Relaxed point defects in Ba2AlNbO6 (P63/mmc)

Each is one defect in a periodic cell, named by the atoms that it adds and removes. Nearby atoms may have rearranged, and its site needn't be the most stable one. Unless it was free, the lattice is the bulk crystal's, which may come from another functional.

One interstitial F atom (Al12Ba24FNb12O72, charge -1), loosely relaxed in r2SCAN:
121
Lattice="8.5464 4.9342 0 0 9.8685 0 0 0 18.6272" pbc="T T T"
O 1.396 2.492 0.012
O 4.232 7.418 0.027
Ba 5.711 9.828 0.019
Ba 8.544 14.8 0.015
O 7.191 7.534 0.099
O 2.705 9.68 0.141
O 7.046 12.351 0.075
F 4.758 3.626 0.694
Nb 2.905 1.676 1.185
Nb 5.703 6.534 1.203
Nb 8.536 11.513 1.244
O 2.817 3.295 2.315
O 1.452 5.747 2.308
O 4.271 5.733 2.302
O 7.145 5.716 2.308
O 0.018 8.243 2.338
O 5.698 8.248 2.32
O 1.424 10.68 2.303
O 4.331 10.714 2.284
O 7.118 10.66 2.351
Ba 0.011 3.269 2.659
Ba 2.868 8.233 2.662
Ba 5.774 13.123 2.891
Al 2.862 4.923 3.431
Al 5.72 9.839 3.436
Al 0.048 9.874 3.434
Ba 5.709 6.584 4.648
Ba 2.857 11.507 4.637
O 0.024 1.457 4.666
O 1.598 4.206 4.673
O 4.115 4.199 4.689
O 2.865 6.382 4.665
Ba 0.039 6.557 4.672
O 1.289 9.143 4.677
O 4.444 9.135 4.666
O 6.968 9.119 4.685
O 5.713 11.297 4.711
O 7.323 14.082 4.714
Al 2.859 4.929 5.885
Al 0.023 9.869 5.89
Al 5.707 9.852 5.892
Ba 0.012 3.284 6.626
Ba 2.858 8.217 6.626
Ba 5.709 13.151 6.672
O 2.854 3.307 7.03
O 1.459 5.737 7.034
O 4.258 5.738 7.026
O 7.157 5.746 7.038
O 0.017 8.242 7.037
O 5.699 8.243 7.027
O 1.406 10.673 7.024
O 4.3 10.664 7.04
O 7.111 10.666 7.036
Nb 0.007 6.572 8.095
Nb 5.703 6.572 8.09
Nb 2.852 11.505 8.087
O 1.427 2.457 9.33
O 0.006 4.927 9.329
Ba 2.851 4.928 9.326
O 5.7 4.923 9.321
O 1.428 7.388 9.333
O 4.278 7.394 9.328
O 7.123 7.397 9.323
Ba 0.003 9.861 9.325
O 2.848 9.86 9.328
Ba 5.7 9.86 9.326
O 4.276 12.33 9.323
O 7.123 12.33 9.325
Nb 0 3.28 10.562
Nb 2.851 8.215 10.561
Nb 5.695 13.149 10.568
O 1.444 4.114 11.627
O 4.246 4.12 11.618
O 2.854 6.548 11.63
O 8.537 6.544 11.623
O 1.399 9.048 11.617
O 7.094 9.047 11.615
O 4.291 9.053 11.627
O 5.694 11.479 11.621
O 7.141 13.985 11.623
Ba 5.693 6.569 12.027
Ba 2.842 11.507 12.017
Ba 8.544 11.502 12.019
Al 2.842 4.929 12.771
Al 5.692 9.859 12.764
Al 8.532 14.788 12.765
O 1.232 0.712 13.959
O 2.838 3.48 13.975
O 4.101 5.649 13.989
O 7.265 5.641 13.982
O 1.578 5.661 13.969
Ba 2.834 8.213 14.009
Ba 8.528 8.218 13.998
O 5.679 8.41 13.975
O 4.437 10.597 13.971
O 6.959 10.579 13.962
Ba 5.687 13.148 14.01
O 8.532 13.331 13.97
Al 2.82 4.941 15.221
Al 5.697 9.875 15.21
Al 8.514 14.776 15.213
Ba 2.808 1.641 15.902
Ba 5.675 6.57 15.959
Ba 8.534 11.511 15.983
O 1.422 4.127 16.316
O 8.502 6.541 16.34
O 2.836 6.553 16.327
O 7.075 9.05 16.331
O 1.371 9.064 16.331
O 4.266 9.087 16.345
O 5.76 11.521 16.294
O 7.097 13.916 16.327
O 4.212 4.111 16.397
Nb 8.526 8.206 17.424
Nb 2.836 8.259 17.432
Nb 5.641 13.123 17.461
O 4.019 11.73 18.199
O 5.926 5.301 18.347
Ba 2.767 4.996 18.608
O 1.337 7.352 18.592
O 8.529 9.913 18.617

One interstitial F atom (Al12Ba24FNb12O72, charge +1), loosely relaxed in r2SCAN:
121
Lattice="8.5464 4.9342 0 0 9.8685 0 0 0 18.6272" pbc="T T T"
O 0.017 4.934 0.039
Ba 2.841 4.99 0.02
O 7.129 7.427 0.043
O 4.228 7.451 0.045
Ba 5.787 9.862 0.028
O 7.119 12.363 0.017
O 1.448 2.451 0.073
O 4.327 2.608 0.122
O 2.323 9.781 0.772
Nb 2.974 1.802 1.198
Nb 0.015 6.631 1.258
Nb 5.673 6.599 1.266
O 1.443 5.773 2.33
O 4.24 5.756 2.332
O 7.117 5.754 2.341
O 0.015 8.31 2.316
O 5.68 8.27 2.329
O 4.286 10.723 2.329
O 7.107 10.719 2.319
O 2.814 3.33 2.361
F 1.258 0.948 2.541
Ba 8.509 8.263 2.743
Ba 5.699 3.309 2.753
Ba 2.847 8.209 2.828
Al 8.446 4.93 3.54
Al 2.824 4.951 3.492
Al 5.676 9.898 3.475
Ba 2.83 1.663 4.713
O 1.562 4.218 4.693
O 4.085 4.214 4.688
O 7.236 4.198 4.718
O 2.83 6.393 4.714
O 8.471 6.395 4.734
Ba 5.677 6.596 4.714
O 1.216 9.163 4.698
O 4.419 9.16 4.696
O 6.938 9.163 4.681
O 5.676 11.343 4.688
Ba 8.524 11.526 4.701
Al 2.831 4.936 5.928
Al 5.683 9.884 5.916
Al 8.525 4.946 5.954
Ba 5.677 3.293 6.683
Ba 2.827 8.234 6.695
Ba 8.528 8.229 6.678
O 1.388 0.816 7.048
O 2.835 3.318 7.041
O 1.433 5.746 7.049
O 4.24 5.747 7.046
O 5.687 8.252 7.04
O 4.284 10.683 7.048
O 7.088 10.685 7.039
O 8.533 13.188 7.049
O 7.127 5.739 7.071
Nb 2.835 1.649 8.117
Nb 5.682 6.584 8.118
Nb 8.535 11.516 8.115
O 1.415 2.473 9.342
O 4.263 2.469 9.342
Ba 2.836 4.942 9.344
O 1.413 7.405 9.343
O 4.26 7.408 9.34
O 7.11 7.405 9.348
O 2.839 9.874 9.343
Ba 5.689 9.867 9.346
O 8.533 9.873 9.341
O 7.108 12.338 9.34
O 5.685 4.937 9.351
Ba 8.538 4.934 9.35
Nb 5.694 3.292 10.574
Nb 2.842 8.222 10.564
Nb 8.538 8.228 10.575
O 1.44 4.127 11.64
O 4.242 4.123 11.633
O 7.141 4.122 11.646
O 2.845 6.555 11.642
O 8.544 6.556 11.641
O 1.397 9.06 11.637
O 4.287 9.055 11.64
O 7.096 9.067 11.638
O 5.694 11.488 11.641
Ba 2.846 1.646 11.997
Ba 5.702 6.573 12.007
Ba 8.543 11.511 12.017
Al 2.849 4.933 12.755
Al 0.001 9.866 12.763
Al 5.699 9.868 12.76
Ba -0.001 3.29 13.982
O 2.851 3.471 13.979
O 1.593 5.65 13.998
O 4.115 5.648 13.985
O 7.299 5.66 13.998
Ba 2.851 8.214 13.965
O 0.009 8.411 13.996
O 5.713 8.408 13.977
O 1.268 10.592 13.988
O 4.439 10.587 13.985
O 6.951 10.6 14.008
Ba 5.703 13.153 13.971
Al 2.857 4.907 15.19
Al 0.021 9.867 15.2
Al 5.689 9.852 15.2
Ba -0.001 6.569 15.934
Ba 5.719 6.575 15.92
Ba 2.851 11.513 15.887
O 2.871 6.52 16.315
O 4.312 8.991 16.29
O 7.153 13.995 16.333
O 0.015 1.625 16.363
O 1.464 4.115 16.364
O 4.249 4.113 16.352
O 1.409 9.048 16.358
O 7.115 9.06 16.361
O 5.67 11.488 16.382
Nb 2.862 8.135 17.33
Nb 0.006 3.305 17.415
Nb 5.726 3.319 17.378
O 3.178 10.066 18.267
O 5.684 4.997 18.612
Ba 8.441 4.967 18.618
O 1.412 7.368 18.586
